Relaxed structures from a DFT study of an N vacancy near the interface of SiO2 on Si3N4

They can include metastable forms and reference structures, such as a clean host or a free molecule. Learned potentials proposed many of the starting structures, and made any amorphous part.

A periodic cell (H11N80O75Si97, charge -1), relaxed in r2SCAN:
263
Lattice="11.3 0 0 0 11.3 0 0.0291 0.0511 25.4063" pbc="T T T"
O 6.286 10.124 0.149
Si 6.855 8.603 0.24
N 1.781 6.447 0.336
Si 3.201 9.71 0.321
O 8.983 5.885 0.366
N 10.705 7.841 0.433
O 10.469 10.56 0.372
Si 9.619 2.213 0.732
O 4.985 5.895 0.778
N 4.172 8.338 0.811
N 1.658 9.255 0.888
O 11.071 2.912 0.96
Si 1.136 1.978 1.092
Si 6.112 4.767 1.079
N 3.762 11.12 1.11
N 8.283 3.062 1.304
Si 3.462 3.788 1.319
Si 5.495 10.886 1.303
Si 9.996 6.587 1.418
N 6.255 1.011 1.639
O 2.554 2.491 1.677
N 5.073 3.482 1.718
N 6.616 7.936 1.819
N 9.252 0.843 1.901
Si 10.604 11.091 1.939
N 11.192 5.471 1.995
Si 1.511 6.098 1.956
Si 7.757 1.571 2.112
N 0.65 0.857 2.268
N 2.689 4.916 2.32
N 7.098 5.253 2.419
Si 5.018 8.382 2.375
Si 1.304 9.168 2.599
Si 5.498 2.135 2.74
Si 8.026 3.87 2.818
N 5.195 10.019 2.811
Si 7.379 6.893 2.947
N 9.134 7.076 2.897
N 10.979 9.734 2.906
Si 3.746 10.988 2.916
H 10.272 9.01 2.987
N 1.47 7.51 3.051
N 7.05 2.534 3.429
Si 10.971 4.578 3.456
H 3.597 6.857 3.461
N 4.294 1.237 3.649
N 2.379 10.147 3.555
N 9.494 3.793 3.728
N 4.386 7.446 3.675
N 0.864 3.38 3.758
Si 2.367 4.203 3.845
Si 0.688 1.646 3.911
H 9.674 1.529 4.254
Si 9.634 6.684 4.546
N 10.522 1.144 4.638
N 11.152 5.981 4.628
N 6.798 7.327 4.562
N 2.413 5.643 4.701
Si 1.343 6.898 4.703
N 1.962 1.095 4.957
N 3.423 3.498 4.982
Si 3.527 1.839 5.137
N 8.415 5.493 5.1
H 7.388 2.449 5.238
Si 5.22 7.168 5.154
Si 1.934 10.663 5.181
Si 9.043 3.97 5.449
N 9.206 7.735 5.832
Si 3.3 4.971 5.945
Si 7.749 6.785 5.909
N 0.454 10.254 5.903
Si 10.431 0.114 5.979
N 8.073 2.678 5.965
N 4.865 5.628 6.019
N 1.875 7.709 6.149
H 10.868 4.979 6.337
N 3.159 10.153 6.277
N 9.013 10.554 6.391
H 5.636 10.707 6.351
N 5.051 8.244 6.533
N 10.21 4.263 6.621
N 4.243 1.555 6.686
Si 3.362 8.518 6.798
Si 9.198 8.907 7.049
Si 4.391 11.148 6.981
N 2.258 5.178 7.322
N 6.983 6.547 7.399
N 10.854 0.673 7.509
Si 5.786 5.264 7.457
Si 7.527 2.487 7.573
N 6.114 3.555 7.679
Si 1.795 6.816 7.677
Si 0.651 10.504 7.664
N 7.57 9.17 7.753
Si 8.012 10.852 7.786
Si 6.263 8.121 7.861
N 6.892 0.884 7.96
Si 4.707 2.577 8.107
N 1.863 0.313 8.241
Si 10.3 3.776 8.221
N 0.632 3.148 8.258
N 3.146 7.654 8.288
Si 0.667 1.487 8.471
N 9.02 2.654 8.471
Si 1.976 4.102 8.608
N 0.432 7.013 8.705
N 4.392 10.904 8.686
Si 10.996 8.645 8.809
N 3.304 3.151 8.889
N 4.888 5.567 8.866
N 8.966 11.051 9.213
Si 5.762 0.44 9.271
Si 9.521 1.377 9.53
N 10.205 4.9 9.522
Si 4.253 7.044 9.453
N 5.578 8.164 9.478
Si 2.822 11.052 9.544
H 5.266 5.024 9.635
N 5.143 1.921 9.739
N 11.176 1.283 9.999
N 2.301 9.603 10.046
N 1.7 4.977 10.08
Si 0.206 5.867 10.07
H 9.493 4.661 10.199
N 6.518 10.683 10.333
Si 3.612 2.393 10.448
N 10.936 8.838 10.575
Si 8.115 11.172 10.691
N 2.489 1.125 10.771
H 8.808 7.281 10.839
Si 5.878 9.17 10.845
N 8.514 1.572 10.911
N 3.84 6.544 11.051
Si 1.258 9.278 11.242
Si 2.872 5.106 11.336
Si 0.72 0.905 11.402
Si 9.995 7.755 11.567
N 3.672 3.596 11.713
N 11.134 6.424 11.695
O 7.085 8.791 11.915
N 4.537 9.187 11.965
N 0.873 10.67 12.218
Si 3.728 7.706 12.311
N 8.728 10.815 12.27
N 1.998 8.084 12.379
Si 9.106 1.236 12.462
N 10.799 1.673 12.593
O 2.112 5.457 12.738
O 5.651 4.789 12.931
Si 1.081 6.71 12.868
Si 7.444 9.992 12.996
N 6.088 11.112 13.046
Si 4.537 3.618 13.247
N 9.649 8.278 13.186
Si 4.617 10.27 13.324
H 10.186 9.117 13.398
O 3.224 11.076 13.512
O 8.03 1.734 13.614
O 5.386 2.294 13.591
Si 1.643 10.725 13.729
O 7.492 6.808 13.835
N 4.644 7.089 13.761
Si 6.513 1.208 13.939
Si 6.031 6.038 13.887
Si 0.129 1.927 14.127
O 1.192 3.136 14.214
Si 8.482 7.992 14.423
O 0.767 6.909 14.473
O 0.945 0.604 14.572
O 3.609 3.819 14.618
N 7.606 9.473 14.637
O 1.387 9.463 14.683
N 4.871 9.593 14.922
O 10.268 2.195 15.207
Si 4.497 7.965 15.243
O 6.233 5.248 15.307
Si 2.266 3.329 15.418
Si 1.466 8.043 15.418
O 6.439 0.581 15.461
Si 6.327 10.231 15.614
O 3.003 7.695 15.78
O 9.217 7.758 15.85
O 2.458 1.895 16.223
O 5.571 7.44 16.374
O 1.554 4.38 16.49
Si 6.336 6.037 16.705
Si 10.271 1.987 16.798
O 10.5 5.773 16.823
O 0.799 8.231 16.883
O 0.12 0.951 17.24
O 8.783 1.533 17.176
Si 9.336 6.835 17.172
O 6.234 10 17.235
Si 1.728 0.893 17.331
O 7.833 6.212 17.31
Si 0.22 4.667 17.412
O 2.003 10.566 17.46
O 10.613 3.349 17.569
O 5.523 5.141 17.741
Si 1.234 9.253 18.078
O 4.72 2.797 18.368
Si 8.008 1.795 18.557
O 7.321 3.266 18.593
O 9.705 7.56 18.596
Si 5.872 10.783 18.609
O 4.408 0.164 18.74
O 2.29 1.57 18.702
Si 5.838 3.918 18.726
O 11.131 9.74 18.745
O 6.855 0.728 18.751
O 0.581 5.119 18.912
Si 3.851 1.645 19.111
O 2.095 8.389 19.189
Si 10.007 8.867 19.524
O 9.084 1.496 19.72
O 8.582 9.585 19.768
O 6.053 9.835 19.923
O 5.745 4.61 20.179
O 3.826 6.542 20.203
Si 0.733 4.965 20.509
Si 2.501 7.46 20.476
O 3.922 2.101 20.662
O 1.83 3.794 20.722
O 1.314 6.431 20.95
Si 7.386 9.829 20.851
O 10.613 8.74 21.044
Si 4.83 5.593 21.079
Si 8.978 0.979 21.25
O 10.651 4.531 21.303
Si 3.123 3.22 21.509
O 7.677 11.309 21.501
O 10.25 0.055 21.619
O 2.884 8.441 21.723
O 8.949 2.393 22.045
O 3.984 4.521 21.964
O 5.779 6.523 21.974
O 7.279 8.687 22
Si 10.846 9.945 22.14
O 1.125 10.25 22.368
Si 10.039 3.529 22.47
O 2.648 2.43 22.815
Si 6.804 7.384 22.872
O 11.274 2.642 22.998
Si 2.188 9.188 22.969
O 8.078 6.456 23.274
O 10.141 9.459 23.509
Si 1.394 2.897 23.694
O 9.332 4.305 23.707
O 1.43 4.582 23.747
O 1.268 8.133 23.796
O 3.66 6.515 23.996
O 3.215 9.812 24.071
Si 8.318 5.337 24.44
N 6.093 7.77 24.383
Si 2.522 5.474 24.575
H 9.529 1.754 24.773
O 1.478 1.843 24.926
O 6.906 4.731 25.011
Si 4.687 7.142 25.127
Si 9.948 9.248 25.099
O 3.338 4.202 25.175
O 8.424 8.86 25.323
Si 1.063 7.972 25.391

A periodic cell (H11N80O75Si97, charge -1), relaxed in r2SCAN:
263
Lattice="11.3 0 0 0 11.3 0 0.0291 0.0511 25.4063" pbc="T T T"
O 6.255 10.137 0.148
Si 6.833 8.62 0.233
O 8.975 5.877 0.341
N 1.763 6.464 0.332
Si 3.177 9.72 0.324
O 10.455 10.578 0.346
N 10.681 7.851 0.412
Si 9.588 2.222 0.709
O 4.969 5.901 0.76
N 4.147 8.346 0.805
O 11.039 2.924 0.935
N 1.634 9.264 0.887
Si 1.11 1.998 1.075
Si 6.094 4.771 1.062
N 3.732 11.13 1.113
N 8.253 3.069 1.286
Si 3.441 3.81 1.316
Si 5.464 10.893 1.307
Si 9.977 6.592 1.393
N 6.228 1.016 1.638
O 2.522 2.519 1.667
N 5.051 3.489 1.706
N 6.591 7.948 1.807
N 9.226 0.853 1.873
Si 10.583 11.108 1.916
N 11.178 5.486 1.978
Si 1.495 6.118 1.954
Si 7.732 1.578 2.102
N 0.63 0.874 2.246
N 2.685 4.947 2.324
N 7.076 5.26 2.401
Si 4.992 8.388 2.37
Si 1.272 9.184 2.598
Si 5.474 2.143 2.735
Si 8.003 3.879 2.8
N 5.16 10.024 2.813
Si 7.358 6.9 2.926
N 9.112 7.076 2.86
N 10.944 9.749 2.878
Si 3.71 10.993 2.922
H 10.23 9.036 2.981
N 1.45 7.526 3.057
N 7.029 2.546 3.417
Si 10.95 4.598 3.441
H 3.575 6.852 3.439
N 4.264 1.248 3.644
N 2.331 10.173 3.555
N 0.85 3.408 3.732
N 9.466 3.824 3.711
N 4.355 7.447 3.663
Si 2.352 4.224 3.843
Si 0.676 1.679 3.881
H 9.668 1.647 4.177
Si 9.621 6.714 4.511
N 6.768 7.317 4.536
N 10.494 1.242 4.587
N 11.132 5.993 4.612
N 2.386 5.65 4.722
Si 1.316 6.906 4.708
N 1.924 1.119 4.952
N 3.401 3.504 4.981
Si 3.494 1.843 5.129
N 8.431 5.531 5.123
Si 5.199 7.165 5.135
H 7.369 2.467 5.225
Si 1.859 10.69 5.188
Si 9.027 3.994 5.441
N 9.173 7.828 5.715
N 0.33 10.295 5.816
Si 10.307 0.211 5.902
Si 7.756 6.848 5.886
N 8.043 2.712 5.956
Si 3.277 4.965 5.954
N 4.837 5.633 6.018
N 1.845 7.698 6.176
N 3.122 10.146 6.225
N 8.806 10.745 6.179
H 10.882 4.946 6.319
H 5.588 10.691 6.389
N 5.037 8.251 6.505
N 10.23 4.219 6.594
N 4.191 1.544 6.687
Si 3.35 8.525 6.762
Si 9.298 9.107 6.843
Si 4.324 11.137 6.967
N 2.232 5.152 7.355
Si 5.785 5.273 7.432
N 6.981 6.562 7.374
N 10.697 0.664 7.489
Si 7.497 2.494 7.56
Si 0.259 10.305 7.598
N 6.088 3.559 7.666
Si 1.825 6.795 7.702
N 7.586 9.195 7.655
Si 7.946 10.883 7.685
Si 6.29 8.149 7.819
N 6.815 0.899 7.94
Si 4.705 2.559 8.094
N 1.694 0.118 8.171
Si 10.315 3.73 8.197
N 0.624 3.051 8.266
N 3.17 7.678 8.283
Si 0.606 1.364 8.426
N 8.981 2.674 8.471
Si 1.951 4.031 8.619
N 4.299 10.877 8.69
N 3.302 3.12 8.887
N 4.893 5.559 8.85
N 0.617 7.066 8.913
N 8.878 11.072 9.151
Si 5.712 0.408 9.253
Si 0.61 8.775 9.295
Si 4.283 7.034 9.437
Si 9.483 1.362 9.494
N 10.288 4.879 9.48
N 5.596 8.164 9.459
Si 2.704 11.006 9.459
H 5.255 4.992 9.609
N 5.133 1.894 9.732
H 9.354 5.185 9.723
N 11.142 1.193 9.994
N 1.698 4.855 10.132
Si 0.263 5.813 10.132
N 2.062 9.537 10.057
N 6.477 10.671 10.328
Si 3.605 2.336 10.427
Si 8.086 11.16 10.65
N 2.471 1.042 10.704
H 8.915 7.29 10.849
N 11.088 8.838 10.839
Si 5.872 9.157 10.834
N 8.505 1.548 10.907
N 3.837 6.524 11.037
Si 2.901 5.049 11.342
Si 0.709 0.888 11.401
Si 1.323 9.282 11.548
Si 10.075 7.715 11.649
N 3.686 3.528 11.717
N 11.192 6.362 11.764
O 7.057 8.751 11.918
N 4.501 9.19 11.949
N 8.729 10.766 12.225
Si 3.796 7.654 12.339
N 1.006 10.735 12.348
Si 9.111 1.189 12.441
N 2.089 8.047 12.513
N 10.807 1.627 12.607
O 2.187 5.424 12.77
O 5.67 4.752 12.925
Si 1.141 6.653 12.931
Si 7.455 9.956 12.981
N 6.108 11.082 13.046
Si 4.562 3.573 13.246
N 9.677 8.243 13.246
Si 4.634 10.264 13.336
H 10.176 9.107 13.442
O 8.065 1.671 13.626
O 5.426 2.265 13.602
O 3.3 11.158 13.609
N 4.713 7.053 13.758
Si 6.542 1.171 13.945
Si 6.081 5.982 13.893
O 7.534 6.764 13.853
Si 1.728 10.798 13.872
Si 0.127 1.928 14.142
O 1.234 3.1 14.188
O 0.807 6.899 14.521
Si 8.49 7.968 14.458
O 3.639 3.786 14.62
N 7.616 9.45 14.631
O 0.918 0.613 14.684
O 1.507 9.475 14.748
N 4.889 9.553 14.915
O 10.285 2.261 15.219
Si 4.548 7.924 15.243
O 6.272 5.191 15.31
Si 2.287 3.311 15.413
O 6.451 0.548 15.467
Si 1.535 8.031 15.453
Si 6.339 10.202 15.617
O 3.063 7.63 15.796
O 9.196 7.764 15.902
O 2.474 1.894 16.247
O 5.643 7.408 16.353
O 1.558 4.368 16.467
Si 6.373 5.991 16.705
Si 10.271 2.025 16.809
O 10.533 5.787 16.816
O 0.848 8.223 16.903
O 8.777 1.57 17.155
Si 9.349 6.813 17.198
O 6.219 9.974 17.236
O 0.111 0.985 17.266
O 7.864 6.145 17.326
Si 1.719 0.91 17.357
Si 0.244 4.677 17.411
O 1.99 10.584 17.479
O 10.614 3.377 17.596
O 5.522 5.13 17.736
Si 1.236 9.263 18.098
O 4.713 2.796 18.375
Si 8.002 1.794 18.543
O 7.312 3.261 18.609
O 9.71 7.533 18.623
Si 5.864 10.777 18.602
O 4.404 0.166 18.741
O 6.856 0.717 18.713
O 2.285 1.579 18.727
Si 5.831 3.915 18.735
O 11.113 9.731 18.733
O 0.627 5.14 18.9
Si 3.85 1.645 19.125
O 2.097 8.415 19.213
Si 10.002 8.858 19.53
O 9.085 1.479 19.694
O 8.574 9.572 19.763
O 6.047 9.838 19.92
O 5.738 4.621 20.18
O 3.819 6.548 20.203
Si 0.744 4.976 20.503
Si 2.501 7.472 20.491
O 3.931 2.104 20.674
O 1.839 3.804 20.718
Si 7.381 9.833 20.847
O 1.312 6.443 20.957
O 10.616 8.743 21.044
Si 4.824 5.603 21.081
Si 8.978 0.981 21.23
O 10.652 4.538 21.274
Si 3.126 3.228 21.513
O 7.674 11.318 21.483
O 10.249 0.06 21.603
O 2.889 8.449 21.735
O 8.946 2.403 22.009
O 3.986 4.529 21.969
O 5.77 6.541 21.967
O 7.271 8.702 22.002
Si 10.842 9.953 22.136
Si 10.032 3.54 22.442
O 1.121 10.26 22.36
O 2.641 2.442 22.816
Si 6.79 7.399 22.871
O 11.266 2.656 22.976
Si 2.181 9.2 22.972
O 8.064 6.47 23.264
O 10.123 9.47 23.495
Si 1.38 2.915 23.683
O 9.31 4.313 23.671
O 1.414 4.6 23.731
O 1.252 8.147 23.79
O 3.64 6.53 23.986
O 3.199 9.829 24.074
Si 8.301 5.339 24.419
N 6.074 7.785 24.376
Si 2.501 5.492 24.569
H 9.496 1.77 24.747
O 1.459 1.859 24.912
O 6.887 4.737 24.99
Si 4.668 7.155 25.119
Si 9.927 9.263 25.087
O 3.31 4.219 25.172
O 8.4 8.882 25.31
Si 1.041 7.987 25.385

A periodic cell (H11N80O75Si97, charge +3), relaxed in r2SCAN:
263
Lattice="11.3 0 0 0 11.3 0 0.0291 0.0511 25.4063" pbc="T T T"
O 8.474 8.779 0.014
O 6.362 10.093 0.123
Si 6.923 8.569 0.234
N 1.829 6.394 0.32
Si 3.253 9.683 0.256
O 8.995 5.872 0.405
N 10.772 7.808 0.439
O 10.562 10.525 0.353
Si 9.671 2.191 0.668
O 5.012 5.902 0.838
N 4.227 8.33 0.81
N 1.713 9.205 0.818
Si 1.196 1.95 1.044
O 11.12 2.871 0.973
Si 6.138 4.771 1.097
N 3.817 11.1 1.059
Si 5.557 10.868 1.242
N 8.346 3.034 1.292
Si 3.505 3.763 1.317
Si 10.046 6.568 1.406
N 6.29 0.999 1.612
O 2.59 2.468 1.686
N 9.298 0.805 1.836
N 5.112 3.478 1.753
N 6.672 7.924 1.848
Si 1.558 6.055 1.93
Si 10.651 11.059 1.904
N 11.228 5.449 2.02
Si 7.81 1.531 2.066
N 0.726 0.821 2.244
N 2.721 4.877 2.341
Si 5.069 8.377 2.36
N 7.14 5.229 2.465
Si 1.333 9.098 2.485
Si 5.55 2.117 2.715
Si 8.061 3.826 2.78
N 5.255 10.021 2.785
Si 3.813 10.974 2.829
Si 7.445 6.874 2.942
N 9.193 7.056 2.949
H 10.329 8.974 2.917
N 11.043 9.696 2.882
N 1.53 7.477 3.032
N 7.11 2.483 3.42
N 2.45 10.083 3.427
Si 10.999 4.583 3.474
H 3.718 6.808 3.462
N 4.296 1.224 3.631
N 4.461 7.452 3.703
Si 0.655 1.616 3.816
N 0.873 3.35 3.813
N 9.494 3.832 3.766
Si 2.395 4.18 3.859
H 9.659 1.544 4.048
N 10.453 1.052 4.428
Si 9.73 6.755 4.589
N 6.898 7.247 4.628
N 2.457 5.627 4.717
N 11.213 5.985 4.675
Si 1.41 6.895 4.68
N 3.423 3.477 5.042
Si 1.997 10.438 4.994
N 1.985 1.028 5.053
Si 3.625 1.829 5.125
H 7.42 2.407 5.21
Si 5.278 7.14 5.175
N 8.569 5.553 5.301
Si 9.048 3.928 5.448
N 0.506 10.439 5.833
Si 10.352 0.188 5.88
N 9.313 7.821 5.92
N 8.051 2.674 5.983
Si 3.315 4.973 5.975
Si 7.853 6.868 6.026
N 4.886 5.636 6.053
N 1.922 7.748 6.138
N 3.158 10.172 6.249
H 10.901 4.956 6.333
H 5.662 10.628 6.425
N 9.057 10.653 6.511
Si 1.221 0.527 6.632
N 5.108 8.235 6.569
N 4.281 1.532 6.692
N 10.204 4.282 6.653
Si 3.405 8.536 6.813
N 11.02 1.253 7.032
Si 4.412 11.13 6.983
Si 9.382 9.029 7.13
N 2.249 5.242 7.348
Si 5.804 5.276 7.487
N 7.028 6.554 7.468
Si 7.447 2.488 7.577
N 6.063 3.555 7.695
Si 1.801 6.884 7.695
N 7.705 9.159 7.848
Si 6.351 8.128 7.936
Si 7.998 10.886 7.873
N 6.817 0.873 7.982
N 1.889 0.8 8.121
Si 4.644 2.598 8.13
Si 10.157 3.943 8.32
N 3.157 7.735 8.333
N 0.486 3.369 8.427
Si 0.466 1.681 8.493
N 8.917 2.761 8.526
Si 1.946 4.216 8.667
N 4.222 10.846 8.695
N 0.496 7.122 8.792
N 3.24 3.21 8.898
N 4.89 5.58 8.875
Si 11.263 8.796 9.051
Si 5.636 0.404 9.288
N 8.926 11.214 9.271
Si 2.559 11.143 9.361
Si 4.283 7.051 9.474
N 5.604 8.175 9.503
N 10.092 5.099 9.551
N 1.478 9.789 9.623
Si 9.339 1.557 9.676
N 5.024 1.888 9.726
H 5.223 5.018 9.651
N 11.033 1.342 9.975
N 1.657 5.042 10.14
H 9.244 5.175 10.096
Si 0.178 5.95 10.134
N 6.473 10.683 10.311
Si 3.513 2.39 10.451
N 2.362 1.088 10.691
N 10.773 8.803 10.722
Si 8.035 11.231 10.755
Si 5.85 9.186 10.881
N 8.364 1.652 11.036
H 8.68 7.174 10.996
N 3.839 6.557 11.05
Si 1.074 9.307 11.271
Si 0.612 0.933 11.4
Si 2.861 5.124 11.38
N 3.59 3.573 11.72
Si 9.86 7.69 11.7
N 11.078 6.424 11.758
N 4.434 9.254 11.898
O 7.027 8.813 11.958
N 1.95 8.108 12.223
N 0.904 10.713 12.195
Si 3.701 7.735 12.3
N 8.681 10.837 12.298
Si 9.037 1.258 12.558
N 10.748 1.677 12.589
O 2.125 5.528 12.771
O 5.54 4.822 12.911
Si 1.061 6.751 12.872
N 6.061 11.133 13.042
Si 7.406 10.003 13.054
Si 4.479 3.617 13.277
N 9.54 8.275 13.275
Si 4.578 10.32 13.317
H 10.173 9.024 13.542
O 3.223 11.196 13.466
O 5.356 2.307 13.57
O 7.988 1.723 13.72
N 4.59 7.144 13.737
Si 1.669 10.779 13.739
Si 5.957 6.038 13.902
O 7.403 6.831 13.863
Si 6.451 1.22 13.989
Si 0.092 1.938 14.145
O 1.177 3.119 14.184
O 0.754 7.004 14.444
Si 8.379 7.99 14.52
O 0.867 0.58 14.561
O 3.558 3.822 14.624
O 1.546 9.452 14.604
N 7.515 9.487 14.688
N 4.806 9.606 14.899
O 10.222 2.195 15.199
O 6.144 5.228 15.298
Si 4.455 7.969 15.262
Si 2.217 3.322 15.435
Si 1.474 8.081 15.444
O 6.323 0.586 15.491
Si 6.24 10.247 15.68
O 2.985 7.657 15.826
O 9.144 7.788 15.914
O 2.409 1.878 16.203
O 5.58 7.444 16.325
O 1.492 4.373 16.474
Si 6.3 6.014 16.708
Si 10.214 1.992 16.807
O 10.489 5.809 16.817
O 0.746 8.314 16.847
O 0.084 0.977 17.236
O 8.736 1.509 17.171
Si 9.299 6.824 17.213
O 7.804 6.168 17.288
O 6.123 9.983 17.271
Si 1.688 0.913 17.359
Si 0.17 4.67 17.419
O 10.53 3.373 17.545
O 1.969 10.59 17.466
O 5.474 5.147 17.745
Si 1.2 9.281 18.093
O 4.693 2.79 18.328
Si 7.967 1.782 18.563
O 7.286 3.255 18.57
O 9.666 7.546 18.627
O 6.818 0.707 18.75
O 2.26 1.608 18.706
Si 5.806 3.907 18.717
Si 5.813 10.778 18.666
O 4.355 0.16 18.774
O 11.093 9.744 18.755
O 0.546 5.096 18.916
Si 3.828 1.66 19.108
O 2.076 8.377 19.149
Si 9.976 8.865 19.54
O 9.047 1.493 19.726
O 8.554 9.585 19.782
O 6.021 9.829 19.968
O 5.724 4.591 20.174
O 3.839 6.545 20.182
Si 2.504 7.452 20.436
Si 0.726 4.965 20.513
O 3.942 2.134 20.645
O 1.823 3.795 20.735
O 1.32 6.432 20.929
Si 7.369 9.833 20.875
O 10.605 8.735 21.049
Si 4.831 5.594 21.068
Si 8.96 0.978 21.257
O 10.656 4.537 21.335
Si 3.135 3.235 21.496
O 7.662 11.31 21.526
O 10.235 0.052 21.638
O 2.898 8.449 21.67
O 3.971 4.546 21.976
O 5.796 6.507 21.977
O 7.294 8.684 22.028
O 8.95 2.392 22.061
Si 10.842 9.942 22.13
O 1.12 10.241 22.387
Si 10.048 3.518 22.475
O 2.68 2.41 22.793
Si 6.836 7.359 22.855
Si 2.205 9.171 22.918
O 11.28 2.62 23.011
O 8.11 6.433 23.286
O 10.154 9.419 23.507
Si 1.418 2.861 23.652
O 1.315 8.076 23.748
O 9.367 4.274 23.758
O 1.473 4.541 23.76
O 3.72 6.49 24.006
O 3.257 9.77 24.027
Si 8.349 5.32 24.446
N 6.158 7.723 24.407
Si 2.586 5.427 24.544
H 9.582 1.738 24.713
O 1.529 1.806 24.898
O 6.937 4.725 25.053
Si 4.74 7.114 25.128
Si 10.007 9.218 25.085
O 3.414 4.179 25.182
Si 1.114 7.909 25.327
